Relaxed structures: NiAl3 with Fe on 2 of 8 Ni sites

The cell and atoms relaxed within their starting symmetry. The learned potential PET-MAD chose the sites of any additives.

The crystal (Al24Fe2Ni6), relaxed in r2SCAN:
{"group": "Cc", "cell": {"a": 9.38, "b": 13.389, "c": 8.664, "beta": 122.75}, "sites": [["Al", "4a", 0.0333, 0.2095, 0.4382], ["Al", "4a", 0.0351, 0.2913, 0.94], ["Al", "4a", 0.0396, 0.1195, 0.7472], ["Al", "4a", 0.0433, 0.3835, 0.252], ["Al", "4a", 0.2037, 0.3654, 0.7529], ["Al", "4a", 0.213, 0.1315, 0.2476], ["Al", "4a", 0.2133, 0.4605, 0.06], ["Al", "4a", 0.2167, 0.0384, 0.5627], ["Al", "4a", 0.3445, 0.208, 0.0604], ["Al", "4a", 0.3451, 0.2903, 0.5609], ["Al", "4a", 0.4013, 0.4618, 0.4359], ["Al", "4a", 0.407, 0.0391, 0.9423], ["Fe", "4a", 0.4708, 0.0582, 0.2509], ["Ni", "4a", 0.2786, 0.1906, 0.7478], ["Ni", "4a", 0.2812, 0.3105, 0.252], ["Ni", "4a", 0.4735, 0.4411, 0.7492]]}
